Relaxed structures: ZnS2C2O6F6

In ZnS2C2O6F6, a fraction x of the S atoms was replaced by Se. Every composition used one cell of 17 atoms with 2 of these sites, and the atoms and the lattice relaxed.

ZnS2C2O6F6 (R-3), relaxed in r2SCAN+D3(BJ):
{"group": "R-3", "cell": {"a": 4.904, "c": 30.871}, "sites": [["C", "6c", 0, 0, 0.222], ["F", "18f", 0.0218, 0.7561, 0.2077], ["O", "18f", 0.0298, 0.728, 0.7068], ["S", "6c", 0, 0, 0.2818], ["Zn", "3a", 0, 0, 0]]}

ZnS2C2O6F6 (R-3), relaxed in HSE06+D3(BJ):
{"group": "R-3", "cell": {"a": 4.96, "c": 31.365}, "sites": [["C", "6c", 0, 0, 0.2239], ["F", "18f", 0.0244, 0.2622, 0.2099], ["O", "18f", 0.0333, 0.4043, 0.3729], ["S", "6c", 0, 0, 0.2826], ["Zn", "3a", 0, 0, 0]]}

ZnSeSC2O6F6 (R3), relaxed in rVV10:
{"group": "R3", "cell": {"a": 5.027, "c": 31.744}, "sites": [["C", "3a", 0, 0, 0.2167], ["C", "3a", 0, 0, 0.7786], ["F", "9b", 0.0313, 0.2673, 0.2034], ["F", "9b", 0.0955, 0.6947, 0.4596], ["O", "9b", 0.0196, 0.6817, 0.9618], ["O", "9b", 0.0296, 0.2996, 0.7088], ["S", "3a", 0, 0, 0.7195], ["Se", "3a", 0, 0, 0.2824], ["Zn", "3a", 0, 0, 0.002]]}

ZnSeSC2O6F6 (R3), relaxed in HSE06+D3(BJ):
{"group": "R3", "cell": {"a": 5.035, "c": 31.862}, "sites": [["C", "3a", 0, 0, 0.2241], ["C", "3a", 0, 0, 0.78], ["F", "9b", 0.0284, 0.7682, 0.21], ["F", "9b", 0.0999, 0.4075, 0.4598], ["O", "9b", 0.0095, 0.6403, 0.3708], ["O", "9b", 0.0766, 0.3689, 0.9591], ["S", "3a", 0, 0, 0.2818], ["Se", "3a", 0, 0, 0.7167], ["Zn", "3a", 0, 0, 0.9982]]}

ZnSe2C2O6F6 (R-3), relaxed in rVV10:
{"group": "R-3", "cell": {"a": 5.117, "c": 32.221}, "sites": [["C", "6c", 0, 0, 0.2176], ["F", "18f", 0.0341, 0.2639, 0.2041], ["O", "18f", 0.0067, 0.359, 0.3728], ["Se", "6c", 0, 0, 0.2822], ["Zn", "3a", 0, 0, 0]]}

ZnSe2C2O6F6 (R-3), relaxed in HSE06+D3(BJ):
{"group": "R-3", "cell": {"a": 5.106, "c": 32.35}, "sites": [["C", "6c", 0, 0, 0.2209], ["F", "18f", 0.027, 0.2561, 0.2076], ["O", "18f", 0.0117, 0.3735, 0.3719], ["Se", "6c", 0, 0, 0.2831], ["Zn", "3a", 0, 0, 0]]}
